Relaxed point defects in SbNa2KSe3 (P213)

Each is one defect in a periodic cell, named by the atoms that it adds and removes. Nearby atoms may have rearranged, and its site needn't be the most stable one. Unless it was free, the lattice is the bulk crystal's, which may come from another functional.

K in place of one Se atom (K9Na16Sb8Se23, charge +2, atomic moments summing to 0.5 μB), relaxed in r2SCAN+rVV10:
56
Lattice="9.1933 9.1933 0 9.1933 0 -9.1933 0 9.1933 -9.1933" pbc="T T T"
Sb 15.819 16.444 -16.432
Se 15.086 14 -16.038
Se 11.886 9.383 -15.842
Sb 12.298 11.915 -15.761
K 8.912 11.214 -15.412
Na 17.753 14.299 -14.444
Na 9.872 8.041 -14.229
Se 6.966 8.101 -14.019
Se 11.515 15.015 -13.656
Na 13.167 17.725 -13.233
Na 13.172 8.572 -13.138
Na 14.388 14.306 -13.1
Se 14.002 11.341 -12.27
K 10.914 12.155 -12.11
Sb 7.146 11.195 -11.81
Sb 16.486 11.187 -11.693
Se 7.796 4.517 -11.618
Se 7.945 13.62 -11.623
Se 10.585 9.013 -11.484
Sb 11.203 6.533 -11.156
Sb 11.183 15.704 -11.203
K 7.587 7.674 -10.802
Se 4.454 6.822 -10.565
Se 13.664 6.839 -10.532
Na 4.017 9.768 -9.904
Na 13.182 9.748 -9.748
Na 5.105 13.199 -9.705
Na 14.417 13.177 -9.714
Se 6.879 10.635 -9.324
Se 16.317 10.634 -9.158
Se 11.564 12.465 -9.021
Se 11.323 3.234 -8.87
Na 8.605 4.425 -8.88
Na 0.748 9.54 -8.906
Na 9.756 9.874 -8.665
Na 8.589 13.195 -8.624
Se 9.041 7.136 -7.798
Se 9.11 16.038 -7.788
K 3.143 6.182 -7.558
K 12.17 6.25 -7.609
Sb 6.58 7.148 -7.156
Se 12.192 9.319 -6.861
Se 6.35 4.595 -6.847
Sb 11.711 11.836 -6.552
K 5.679 1.573 -6.189
K 6.251 10.734 -6.128
Se 9.252 11.588 -5.993
Na 9.73 8.748 -5.244
Na 8.656 5.623 -5.038
Se 6.801 7.855 -4.696
Se 2.344 5.818 -4.409
Na 5.278 5.178 -3.908
Se 4.663 2.284 -3.146
K 1.547 2.991 -2.97
Se 10.63 8.991 -2.412
K 7.615 7.584 -1.554

K in place of one Sb atom (K9Na16Sb7Se24, charge -2), relaxed in r2SCAN+rVV10:
56
Lattice="9.1933 9.1933 0 9.1933 0 -9.1933 0 9.1933 -9.1933" pbc="T T T"
Na 10.064 10.051 -17.532
Sb 15.741 16.374 -16.361
Se 15.123 13.89 -16.072
K 12.189 12.164 -15.408
Se 9.129 11.544 -15.04
Na 9.918 8.766 -14.444
Na 17.822 14.402 -14.372
Se 6.853 7.801 -13.893
Se 11.507 15.138 -13.702
Na 13.166 8.526 -13.276
Na 13.213 17.82 -13.176
Na 14.494 14.482 -13.094
Se 13.872 11.52 -12.455
K 10.662 12.166 -12.22
Sb 7.249 11.186 -11.923
Sb 16.361 11.228 -11.859
Se 7.831 4.485 -11.537
Se 10.619 9.026 -11.464
Se 7.801 13.675 -11.518
Sb 11.212 15.717 -11.21
Sb 11.168 6.477 -11.13
K 7.647 7.643 -10.747
Se 4.484 6.828 -10.59
Se 13.665 6.875 -10.607
Na 13.13 9.793 -9.888
Na 5.103 13.159 -9.87
Na 14.407 13.207 -9.75
Na 3.936 9.914 -9.619
Se 6.917 10.595 -9.381
Se 16.087 10.584 -9.404
Se 11.553 3.363 -9.268
Se 11.515 12.365 -9.102
Na 9.75 9.742 -8.647
Na 8.502 13.122 -8.603
Na 8.786 3.938 -8.483
Se 9.019 6.922 -7.809
Se 9.003 16.102 -7.815
K 12.165 6.178 -7.725
K 2.902 6.138 -7.624
Sb 6.465 7.263 -7.206
Se 5.821 4.793 -6.918
Se 12.354 9.298 -6.875
Se 3.402 9.102 -6.842
Sb 11.785 11.787 -6.619
K 6.146 1.575 -6.289
K 6.198 10.673 -6.228
Se 9.31 11.508 -6.012
Na 9.791 8.488 -5.265
Na 8.528 5.104 -5.241
Se 6.887 7.795 -4.712
Se 2.247 5.857 -4.411
Na 5.188 5.203 -3.991
Se 4.776 2.256 -3.359
K 1.582 2.915 -3.051
Se 10.614 8.994 -2.268
K 7.647 7.643 -1.56

K in place of one Sb atom (K9Na16Sb7Se24, charge -1, atomic moments summing to 0.6 μB), relaxed in r2SCAN+rVV10:
56
Lattice="9.1933 9.1933 0 9.1933 0 -9.1933 0 9.1933 -9.1933" pbc="T T T"
Na 9.983 9.981 -17.639
Sb 15.755 16.373 -16.371
Se 15.132 13.892 -16.086
K 12.263 12.258 -15.358
Se 9.221 11.48 -15.116
Na 9.863 8.675 -14.441
Na 17.821 14.388 -14.384
Se 6.852 7.798 -13.9
Se 11.495 15.141 -13.709
Na 13.161 8.569 -13.273
Na 13.197 17.812 -13.194
Na 14.496 14.484 -13.093
Se 13.869 11.512 -12.454
K 10.664 12.157 -12.201
Sb 7.209 11.192 -11.879
Sb 16.359 11.218 -11.85
Se 7.829 4.477 -11.535
Se 10.597 9.019 -11.456
Se 7.805 13.67 -11.526
Sb 11.18 6.499 -11.168
Sb 11.202 15.724 -11.215
K 7.633 7.629 -10.766
Se 4.472 6.835 -10.586
Se 13.666 6.871 -10.613
Na 13.142 9.797 -9.87
Na 5.101 13.17 -9.83
Na 14.396 13.197 -9.759
Na 3.925 9.889 -9.692
Se 6.909 10.576 -9.38
Se 16.081 10.584 -9.391
Se 11.518 3.335 -9.207
Se 11.522 12.375 -9.092
Na 9.758 9.765 -8.634
Na 8.527 13.144 -8.601
Na 8.727 3.927 -8.527
Se 8.986 6.935 -7.816
Se 9.023 16.1 -7.815
K 12.163 6.209 -7.736
K 2.945 6.149 -7.634
Sb 6.493 7.211 -7.164
Se 5.895 4.741 -6.898
Se 3.335 9.191 -6.871
Se 12.354 9.303 -6.875
Sb 11.799 11.793 -6.61
K 6.161 1.539 -6.252
K 6.222 10.686 -6.222
Se 9.323 11.512 -6.011
Na 8.575 5.091 -5.229
Na 9.798 8.521 -5.239
Se 6.875 7.805 -4.699
Se 2.262 5.898 -4.447
Na 5.197 5.205 -3.971
Se 4.743 2.262 -3.316
K 1.568 2.95 -3.037
Se 10.609 9.005 -2.275
K 7.646 7.64 -1.553

Na in place of one Se atom (K8Na17Sb8Se23, charge +1), relaxed in r2SCAN+rVV10:
56
Lattice="9.1933 9.1933 0 9.1933 0 -9.1933 0 9.1933 -9.1933" pbc="T T T"
Sb 15.865 16.439 -16.448
Se 15.168 14.007 -16.101
Sb 11.678 11.632 -15.584
Na 9.991 8.345 -14.469
Na 17.812 14.386 -14.473
Se 6.99 7.97 -14
Se 11.502 15.059 -13.646
Na 13.227 8.555 -13.19
Na 14.381 14.298 -13.193
Na 13.188 17.691 -13.196
Se 13.993 11.317 -12.221
K 10.823 12.171 -12.189
Sb 7.172 11.234 -11.824
Se 7.758 4.523 -11.705
Sb 16.482 11.189 -11.687
Se 7.871 13.685 -11.551
Se 10.612 9.03 -11.533
Sb 11.187 6.554 -11.189
Sb 11.19 15.713 -11.184
K 7.599 7.71 -10.845
Se 4.473 6.782 -10.561
Se 13.644 6.821 -10.527
Na 4.051 9.732 -9.777
Na 13.148 9.735 -9.75
Na 14.415 13.131 -9.736
Na 5.055 13.151 -9.673
Se 6.924 10.637 -9.342
Na 8.755 4.619 -9.096
Se 16.327 10.646 -9.138
Se 11.543 12.394 -9.046
Se 11.276 3.169 -8.882
Na 0.854 9.558 -8.795
Na 9.748 9.892 -8.689
Na 8.549 13.212 -8.604
Se 9.16 16.076 -7.852
Se 9.068 7.185 -7.819
K 3.151 6.061 -7.571
K 12.196 6.083 -7.569
Sb 6.605 7.165 -7.162
Na 8.676 2.613 -6.896
Se 6.428 4.581 -6.861
Se 3.217 9.19 -6.886
Se 12.227 9.265 -6.863
Sb 11.7 11.774 -6.567
K 6.004 10.859 -6.167
K 5.759 1.495 -6.115
Se 9.231 11.561 -5.99
Na 9.762 8.718 -5.229
Na 8.649 5.563 -4.994
Se 6.857 7.894 -4.722
Se 2.331 5.873 -4.442
Na 5.265 5.168 -3.894
Se 4.668 2.257 -3.127
K 1.549 3.003 -2.975
Se 10.649 9.001 -2.364
K 7.614 7.647 -1.559

Na in place of one Se atom (K8Na17Sb8Se23, charge +3), loosely relaxed in r2SCAN+rVV10:
56
Lattice="9.1933 9.1933 0 9.1933 0 -9.1933 0 9.1933 -9.1933" pbc="T T T"
Sb 15.8 16.375 -16.407
Se 15.126 13.889 -16.162
Sb 12.453 12.273 -15.61
Se 11.267 9.962 -15.436
Na 17.785 14.297 -14.409
Na 9.612 8.165 -14.033
Se 6.738 7.763 -13.906
Se 11.525 14.546 -13.937
Na 13.149 17.76 -13.282
Na 13.039 8.605 -13.115
Na 14.509 14.316 -13.147
Se 14.009 11.349 -12.287
K 10.758 11.885 -12.19
Sb 7.121 11.173 -11.789
Sb 16.491 11.148 -11.699
Se 7.809 4.472 -11.621
Se 7.913 13.591 -11.537
Se 10.545 8.923 -11.309
Sb 11.239 15.413 -11.316
Sb 11.215 6.465 -11.149
K 7.555 7.685 -10.745
Se 4.418 6.726 -10.603
Se 13.675 6.845 -10.59
Na 4.081 9.714 -10.086
Na 5.151 13.238 -9.772
Na 13.206 9.768 -9.746
Na 14.493 13.114 -9.703
Se 6.804 10.594 -9.315
Se 16.352 10.49 -9.19
Na 8.857 4.838 -9.055
Se 11.59 12.519 -9.075
Na 0.702 9.328 -8.911
Se 11.431 3.493 -8.718
Na 9.768 9.987 -8.628
Na 8.59 13.191 -8.6
K 12.251 6.483 -7.688
Se 9.069 7.327 -7.72
Se 9.104 16.019 -7.686
K 3.107 6.29 -7.527
Na 9.084 2.531 -7.169
Sb 6.607 7.03 -7.19
Se 6.681 4.449 -6.993
Se 12.302 9.436 -6.831
Sb 11.809 11.944 -6.589
K 5.94 1.476 -6.081
K 6.332 10.692 -6.099
Se 9.335 11.641 -6.02
Na 9.67 8.838 -5.304
Na 8.611 5.525 -4.985
Se 6.641 7.74 -4.736
Se 2.274 5.895 -4.435
Na 5.206 5.179 -3.911
Se 4.636 2.292 -3.169
K 1.532 2.943 -2.986
Se 10.605 8.685 -2.521
K 7.579 7.521 -1.593

Na in place of one Se atom (K8Na17Sb8Se23, charge -1), relaxed in r2SCAN+rVV10:
56
Lattice="9.1933 9.1933 0 9.1933 0 -9.1933 0 9.1933 -9.1933" pbc="T T T"
Na 10.01 9.678 -17.956
Sb 15.921 16.447 -16.518
Se 15.177 14.032 -16.142
Sb 11.567 11.686 -15.672
Na 9.981 8.32 -14.481
Na 17.803 14.384 -14.431
Se 6.978 7.936 -14.052
Se 11.387 15.087 -13.669
Na 13.27 8.547 -13.193
Na 13.174 17.709 -13.206
Na 14.359 14.317 -13.134
Sb 7.383 11.211 -12.424
K 10.772 12.205 -12.182
Se 13.954 11.405 -12.109
Sb 16.478 11.217 -11.685
Se 7.825 4.544 -11.622
Se 10.687 9.033 -11.575
Se 7.805 13.636 -11.478
Sb 11.222 6.553 -11.193
Sb 11.169 15.71 -11.184
K 7.64 7.834 -10.93
Se 4.475 6.751 -10.64
Se 13.683 6.8 -10.544
Na 4.132 9.693 -9.777
Na 13.17 9.729 -9.753
Na 5.247 13.009 -9.825
Na 14.492 13.15 -9.591
Se 16.371 10.58 -9.175
Se 11.386 3.206 -8.984
Se 11.529 12.42 -9.031
Na 8.622 4.421 -8.853
Se 6.847 10.078 -8.754
Na 9.74 9.83 -8.705
Na 8.566 13.151 -8.592
Se 9.075 7.109 -7.874
Se 9.21 16.057 -7.879
K 12.2 6.081 -7.599
K 3.389 6.087 -7.531
Sb 6.616 7.752 -7.411
Se 6.34 4.564 -6.859
Se 12.182 9.276 -6.885
Se 3.13 9.22 -6.835
Sb 11.704 11.808 -6.549
K 5.69 1.49 -6.241
Na 8.437 2.643 -6.21
K 5.854 11.061 -5.964
Se 9.254 11.599 -5.933
Na 9.746 8.728 -5.284
Na 8.393 5.682 -5.065
Se 6.878 8.156 -4.826
Se 2.336 5.855 -4.456
Na 5.276 4.887 -4.095
Se 4.76 2.059 -3.118
K 1.639 2.988 -2.975
Se 10.64 9.007 -2.343
K 7.638 7.602 -1.667

Na in place of one Se atom (K8Na17Sb8Se23, charge +2, atomic moments summing to 0.5 μB), relaxed in r2SCAN+rVV10:
56
Lattice="9.1933 9.1933 0 9.1933 0 -9.1933 0 9.1933 -9.1933" pbc="T T T"
Sb 15.825 16.393 -16.441
Se 15.108 13.951 -16.083
Sb 11.854 11.715 -15.595
Na 17.789 14.338 -14.466
Na 9.914 8.224 -14.386
Se 6.957 7.934 -14.001
Se 11.495 15.029 -13.658
Na 14.381 14.303 -13.159
Na 13.177 17.691 -13.217
Na 13.211 8.547 -13.142
Se 13.969 11.324 -12.273
K 10.815 12.169 -12.123
Sb 7.144 11.22 -11.802
Se 7.751 4.499 -11.695
Sb 16.455 11.166 -11.701
Se 10.601 9.021 -11.531
Se 7.87 13.659 -11.534
Sb 11.179 6.548 -11.198
Sb 11.189 15.689 -11.192
K 7.587 7.731 -10.852
Se 4.473 6.764 -10.567
Se 13.629 6.806 -10.526
Na 4.076 9.668 -9.859
Na 13.171 9.744 -9.739
Na 14.427 13.12 -9.741
Na 5.181 13.192 -9.713
Se 6.908 10.623 -9.323
Se 16.258 10.552 -9.169
Na 8.773 4.868 -9.149
Se 11.581 12.399 -9.035
Se 11.12 3.183 -8.769
Na 0.779 9.463 -8.845
Na 9.781 9.934 -8.685
Na 8.594 13.19 -8.592
Se 9.079 7.287 -7.771
Se 9.126 16.027 -7.835
K 3.153 6.075 -7.582
K 12.184 6.184 -7.59
Na 8.701 2.732 -7.19
Sb 6.612 7.173 -7.158
Se 6.472 4.585 -6.917
Se 3.115 9.266 -6.827
Se 12.279 9.291 -6.84
Sb 11.756 11.794 -6.556
K 5.817 1.518 -6.069
K 6.172 10.796 -6.14
Se 9.284 11.572 -5.993
Na 9.771 8.747 -5.22
Na 8.639 5.587 -4.964
Se 6.816 7.86 -4.702
Se 2.33 5.864 -4.448
Na 5.251 5.158 -3.895
Se 4.642 2.267 -3.092
K 1.531 2.993 -2.986
Se 10.659 8.985 -2.37
K 7.604 7.603 -1.563

Na in place of one Sb atom (K8Na17Sb7Se24, charge -2), relaxed in r2SCAN+rVV10:
56
Lattice="9.1933 9.1933 0 9.1933 0 -9.1933 0 9.1933 -9.1933" pbc="T T T"
Na 9.986 9.977 -17.611
Sb 15.743 16.376 -16.364
Se 15.115 13.898 -16.065
Na 11.886 11.852 -15.716
Se 9.184 11.563 -15.078
Na 9.922 8.778 -14.451
Na 17.819 14.415 -14.358
Se 6.866 7.808 -13.895
Se 11.502 15.135 -13.69
Na 13.167 8.561 -13.279
Na 13.224 17.821 -13.166
Na 14.455 14.456 -13.122
Se 13.878 11.52 -12.461
K 10.71 12.171 -12.28
Sb 7.258 11.195 -11.89
Sb 16.364 11.226 -11.857
Se 7.83 4.487 -11.528
Se 10.617 9.036 -11.451
Se 7.83 13.678 -11.509
Sb 11.212 15.726 -11.207
Sb 11.177 6.506 -11.123
K 7.643 7.64 -10.749
Se 4.485 6.839 -10.586
Se 13.668 6.881 -10.583
Na 13.138 9.798 -9.874
Na 5.11 13.159 -9.831
Na 14.416 13.218 -9.751
Na 3.935 9.915 -9.606
Se 6.932 10.594 -9.367
Se 16.092 10.58 -9.395
Se 11.58 3.325 -9.215
Se 11.519 12.375 -9.099
Na 9.757 9.748 -8.636
Na 8.518 13.134 -8.595
Na 8.804 3.928 -8.49
Se 9.035 6.927 -7.81
Se 9.009 16.103 -7.825
K 12.165 6.116 -7.674
K 2.924 6.167 -7.609
Sb 6.505 7.265 -7.196
Se 5.837 4.803 -6.904
Se 12.365 9.3 -6.872
Se 3.359 9.158 -6.82
Sb 11.79 11.79 -6.617
K 6.176 1.59 -6.264
K 6.138 10.721 -6.224
Se 9.314 11.513 -6
Na 9.801 8.504 -5.254
Na 8.554 5.103 -5.244
Se 6.9 7.823 -4.708
Se 2.257 5.877 -4.401
Na 5.205 5.224 -3.973
Se 4.788 2.269 -3.337
K 1.596 2.942 -3.021
Se 10.61 9.007 -2.263
K 7.642 7.641 -1.564

Na in place of one Sb atom (K8Na17Sb7Se24, charge -1, atomic moments summing to 0.6 μB), relaxed in r2SCAN+rVV10:
56
Lattice="9.1933 9.1933 0 9.1933 0 -9.1933 0 9.1933 -9.1933" pbc="T T T"
Na 9.955 9.952 -17.672
Sb 15.742 16.358 -16.372
Se 15.092 13.882 -16.078
Na 12.061 12.035 -15.617
Se 9.313 11.499 -15.15
Na 9.859 8.673 -14.437
Na 17.815 14.386 -14.377
Se 6.858 7.798 -13.906
Se 11.499 15.114 -13.711
Na 13.163 8.602 -13.256
Na 13.205 17.808 -13.193
Na 14.454 14.453 -13.126
Se 13.864 11.518 -12.488
K 10.708 12.16 -12.237
Sb 7.207 11.196 -11.857
Sb 16.349 11.22 -11.86
Se 7.823 4.476 -11.531
Se 7.827 13.669 -11.525
Se 10.596 9.032 -11.445
Sb 11.179 6.522 -11.158
Sb 11.2 15.721 -11.222
K 7.63 7.627 -10.771
Se 4.468 6.844 -10.585
Se 13.665 6.879 -10.597
Na 13.147 9.807 -9.861
Na 5.1 13.174 -9.805
Na 14.398 13.203 -9.763
Na 3.921 9.889 -9.673
Se 6.917 10.578 -9.368
Se 16.075 10.584 -9.393
Se 11.544 3.307 -9.148
Se 11.528 12.387 -9.082
Na 9.768 9.775 -8.623
Na 8.54 13.149 -8.592
Na 8.736 3.921 -8.539
Se 8.994 6.938 -7.821
Se 9.016 16.09 -7.818
K 12.159 6.171 -7.703
K 2.96 6.185 -7.62
Sb 6.515 7.209 -7.155
Se 5.911 4.74 -6.886
Se 12.37 9.31 -6.873
Se 3.287 9.261 -6.829
Sb 11.808 11.8 -6.6
K 6.206 1.547 -6.233
K 6.184 10.72 -6.22
Se 9.33 11.514 -5.999
Na 8.611 5.098 -5.238
Na 9.814 8.531 -5.228
Se 6.883 7.824 -4.696
Se 2.269 5.917 -4.437
Na 5.21 5.216 -3.959
Se 4.745 2.269 -3.299
K 1.577 2.976 -2.999
Se 10.612 9.008 -2.276
K 7.645 7.639 -1.554

Sb in place of one K atom (K7Na16Sb9Se24, charge +4), loosely relaxed in r2SCAN+rVV10:
56
Lattice="9.1933 9.1933 0 9.1933 0 -9.1933 0 9.1933 -9.1933" pbc="T T T"
Na 9.823 9.831 -17.75
Sb 15.805 16.362 -16.172
Se 15.099 13.949 -16.097
Sb 11.833 11.832 -15.777
Se 9.346 11.581 -15.176
Na 9.822 8.599 -14.441
Na 17.905 14.334 -14.396
Se 6.825 7.925 -13.653
Se 11.484 15.13 -13.643
Na 13.394 8.504 -13.321
Na 13.181 17.905 -13.261
Na 14.411 14.391 -13.159
Se 13.957 11.443 -12.476
K 10.724 12.111 -12.191
Sb 7.139 11.194 -11.984
Sb 16.371 11.388 -11.764
Se 7.925 4.727 -11.563
Se 9.997 8.707 -11.394
Se 7.778 13.56 -11.268
Sb 11.19 6.368 -11.239
Sb 11.397 15.81 -11.225
Sb 7.58 7.565 -10.817
Se 13.565 7.094 -10.661
Se 4.723 6.796 -10.475
Na 5.106 13.407 -9.88
Na 3.91 9.844 -9.797
Na 13.267 9.863 -9.71
Se 6.938 9.971 -9.669
Na 14.339 13.16 -9.676
Se 16.185 10.619 -9.365
Se 11.575 3.236 -9.071
Se 11.533 12.329 -9.117
Na 8.61 3.926 -8.557
Na 9.79 9.813 -8.568
Na 8.714 13.271 -8.502
Se 8.713 6.951 -8.405
K 2.951 6.145 -7.659
K 12.103 6.22 -7.685
Se 9.011 16.2 -7.75
Sb 6.388 7.133 -7.188
Se 5.917 4.665 -6.887
Se 12.33 9.306 -6.867
Se 3.187 9.329 -6.845
Sb 11.796 11.814 -6.612
K 6.203 10.714 -6.299
K 6.155 1.55 -6.224
Se 9.298 11.528 -6.05
Na 9.857 8.695 -5.106
Na 8.496 5.093 -4.977
Se 7.082 7.757 -4.812
Se 2.296 5.976 -4.525
Na 5.156 5.16 -4.022
Se 4.662 2.29 -3.236
K 1.555 2.968 -3.064
Se 10.593 9.005 -2.19
K 7.597 7.592 -1.585

Sb in place of one K atom (K7Na16Sb9Se24, charge +2), loosely relaxed in r2SCAN+rVV10:
56
Lattice="9.1933 9.1933 0 9.1933 0 -9.1933 0 9.1933 -9.1933" pbc="T T T"
Na 9.792 9.792 -17.79
Sb 15.771 16.404 -16.347
Se 15.119 13.936 -16.147
Sb 11.828 11.83 -15.775
Se 9.342 11.544 -15.165
Na 9.785 8.562 -14.489
Na 17.793 14.401 -14.353
Se 6.878 7.821 -13.824
Se 11.43 15.146 -13.658
Na 13.376 8.543 -13.304
Na 14.409 14.407 -13.164
Na 13.23 17.796 -13.177
Se 13.917 11.411 -12.437
K 10.757 12.153 -12.199
Sb 7.146 11.191 -11.969
Sb 16.39 11.217 -11.812
Se 7.816 4.548 -11.524
Se 10.071 8.78 -11.401
Se 7.778 13.571 -11.304
Sb 11.187 6.387 -11.231
Sb 11.208 15.763 -11.186
Sb 7.695 7.655 -10.704
Se 4.531 6.885 -10.576
Se 13.565 7.081 -10.642
Na 3.896 9.787 -9.822
Na 14.401 13.233 -9.785
Na 5.111 13.389 -9.842
Na 13.306 9.885 -9.686
Se 6.96 10.043 -9.592
Se 16.159 10.593 -9.343
Se 11.545 3.222 -9.07
Se 11.576 12.341 -9.094
Na 8.569 3.894 -8.605
Na 9.832 9.834 -8.539
Na 8.708 13.307 -8.496
Se 8.819 6.951 -8.321
Se 9.044 16.168 -7.799
K 2.96 6.148 -7.677
K 12.141 6.199 -7.636
Sb 6.428 7.154 -7.196
Se 5.925 4.692 -6.881
Se 3.203 9.331 -6.855
Se 12.339 9.308 -6.811
Sb 11.81 11.816 -6.591
K 6.152 1.533 -6.221
K 6.19 10.761 -6.246
Se 9.309 11.569 -6.045
Na 9.888 8.696 -5.072
Na 8.547 5.105 -5.01
Se 7.079 7.768 -4.806
Se 2.293 5.976 -4.514
Na 5.17 5.186 -4.004
Se 4.674 2.303 -3.217
K 1.519 2.969 -3.054
Se 10.599 9.043 -2.221
K 7.623 7.608 -1.577

Sb in place of one K atom (K7Na16Sb9Se24, charge +1, atomic moments summing to 0.5 μB), loosely relaxed in r2SCAN+rVV10:
56
Lattice="9.1933 9.1933 0 9.1933 0 -9.1933 0 9.1933 -9.1933" pbc="T T T"
Na 9.807 9.766 -17.787
Sb 15.787 16.417 -16.343
Se 15.09 13.977 -16.082
Sb 11.811 11.812 -15.784
Se 9.333 11.515 -15.184
Na 9.821 8.551 -14.5
Na 17.814 14.388 -14.393
Se 6.906 7.901 -13.846
Se 11.412 15.152 -13.689
Na 13.392 8.507 -13.302
Na 14.361 14.389 -13.168
Na 13.236 17.791 -13.152
Se 13.846 11.394 -12.371
K 10.696 12.164 -12.221
Sb 16.322 11.14 -11.782
Sb 7.144 11.132 -11.718
Se 7.825 4.56 -11.558
Se 7.787 13.628 -11.483
Se 10.148 8.824 -11.443
Sb 11.229 6.43 -11.226
Sb 11.187 15.74 -11.2
Sb 7.857 7.409 -10.981
Se 4.503 6.857 -10.625
Se 13.64 7.043 -10.64
Na 4.016 9.781 -9.785
Na 5.185 13.236 -9.779
Na 14.372 13.219 -9.783
Na 13.261 9.845 -9.673
Se 16.143 10.594 -9.296
Se 6.878 10.614 -9.229
Se 11.529 3.228 -9.064
Se 11.521 12.324 -9.095
Na 8.556 3.913 -8.611
Na 9.696 9.846 -8.552
Na 8.552 13.182 -8.575
Se 8.842 6.957 -8.409
Se 9.047 16.106 -7.818
K 2.972 6.133 -7.687
K 12.139 6.203 -7.665
Sb 6.467 7.218 -7.316
Se 5.946 4.742 -6.941
Se 3.201 9.314 -6.85
Se 12.339 9.307 -6.805
Sb 11.799 11.812 -6.595
K 6.145 1.606 -6.141
K 6.166 10.825 -6.13
Se 9.328 11.559 -5.964
Na 8.525 5.122 -5.098
Na 9.894 8.7 -5.064
Se 7.079 7.813 -4.896
Se 2.318 5.965 -4.509
Na 5.225 5.131 -3.978
Se 4.687 2.238 -3.184
K 1.535 2.977 -3.015
Se 10.622 9.041 -2.203
K 7.648 7.599 -1.617

Sb in place of one Na atom (K8Na15Sb9Se24, charge +2), loosely relaxed in r2SCAN+rVV10:
56
Lattice="9.1933 9.1933 0 9.1933 0 -9.1933 0 9.1933 -9.1933" pbc="T T T"
Sb 9.744 9.741 -17.806
Sb 15.712 16.49 -16.39
Se 15.243 13.988 -16.204
Sb 11.813 11.815 -15.758
Se 9.332 11.476 -15.169
Na 9.796 8.566 -14.278
Na 17.764 14.357 -14.318
Se 6.874 7.805 -13.92
Se 11.349 15.309 -13.582
Na 14.394 14.404 -13.152
Na 13.24 17.769 -13.218
Na 13.193 8.552 -13.145
Se 13.96 11.388 -12.277
K 10.782 12.217 -12.213
Sb 7.175 11.149 -11.787
Sb 16.466 11.186 -11.842
Se 7.827 4.446 -11.48
Se 7.83 13.615 -11.546
Se 10.587 9.074 -11.435
Sb 11.119 6.577 -11.176
Sb 11.167 15.709 -11.072
K 7.622 7.617 -10.751
Se 4.439 6.871 -10.573
Se 13.593 6.819 -10.549
Na 13.07 9.746 -9.787
Na 4.081 9.796 -9.817
Na 5.208 13.197 -9.831
Na 14.345 13.239 -9.791
Se 16.307 10.475 -9.298
Se 6.923 10.562 -9.302
Se 11.498 12.411 -9.056
Se 11.453 3.165 -9.045
Na 9.767 9.771 -8.609
Na 8.56 13.06 -8.63
Na 8.542 4.075 -8.547
Se 9.063 16.328 -7.889
Se 9.064 6.934 -7.808
K 3.044 6.113 -7.567
K 12.181 6.155 -7.59
Sb 6.574 7.194 -7.237
Se 5.973 4.709 -6.937
Se 3.138 9.316 -6.932
Se 12.39 9.322 -6.861
Sb 11.797 11.806 -6.581
K 6.145 10.801 -6.169
K 6.117 1.617 -6.117
Se 9.325 11.512 -5.955
Na 9.728 8.579 -5.319
Na 8.531 5.23 -5.167
Se 6.814 7.846 -4.761
Se 2.216 6.012 -4.473
Na 5.155 5.174 -4
Se 4.684 2.223 -3.172
K 1.606 3.064 -3.057
Se 10.503 9.073 -2.001
K 7.511 7.511 -1.669

Sb in place of one Na atom (K8Na15Sb9Se24, charge +1, atomic moments summing to 0.5 μB), relaxed in r2SCAN+rVV10:
56
Lattice="9.1933 9.1933 0 9.1933 0 -9.1933 0 9.1933 -9.1933" pbc="T T T"
Sb 15.71 16.482 -16.397
Se 15.248 13.982 -16.197
Sb 11.817 11.857 -15.702
Se 9.346 11.56 -15.104
Na 9.806 8.648 -14.298
Na 17.739 14.359 -14.294
Se 6.897 7.818 -13.931
Se 11.4 15.267 -13.63
Na 14.377 14.413 -13.164
Na 13.239 17.787 -13.238
Na 13.205 8.595 -13.077
Se 13.871 11.498 -12.391
K 10.75 12.243 -12.171
Sb 7.178 11.165 -11.786
Sb 16.346 11.184 -11.79
Se 7.802 13.64 -11.517
Se 7.806 4.448 -11.442
Se 10.57 9.078 -11.413
Sb 11.094 6.576 -11.187
Sb 11.163 15.757 -11.144
K 7.615 7.607 -10.751
Se 13.568 6.818 -10.564
Se 4.422 6.956 -10.584
Na 13.111 9.816 -9.79
Na 5.216 13.203 -9.815
Na 14.353 13.228 -9.773
Na 4.119 9.816 -9.728
Se 16.017 10.498 -9.338
Se 6.949 10.563 -9.294
Se 11.592 3.072 -9.053
Se 11.5 12.449 -9.037
Sb 0.884 9.448 -8.763
Na 9.783 9.751 -8.596
Na 8.572 13.08 -8.608
Na 8.58 3.834 -8.542
Se 9.055 16.247 -7.948
Se 9.059 6.862 -7.829
K 12.184 6.134 -7.619
K 3.032 6.207 -7.588
Sb 6.582 7.171 -7.226
Se 5.92 4.712 -6.915
Se 12.366 9.325 -6.863
Se 3.255 9.367 -6.653
Sb 11.808 11.822 -6.569
K 6.158 1.61 -6.151
K 6.195 10.811 -6.129
Se 9.34 11.52 -5.948
Na 9.736 8.549 -5.354
Na 8.56 5.202 -5.173
Se 6.846 7.828 -4.76
Se 2.191 6.011 -4.481
Na 5.144 5.184 -4.002
Se 4.686 2.221 -3.178
K 1.566 3.067 -3.02
Se 10.358 9.049 -2.26
K 7.454 7.563 -1.647
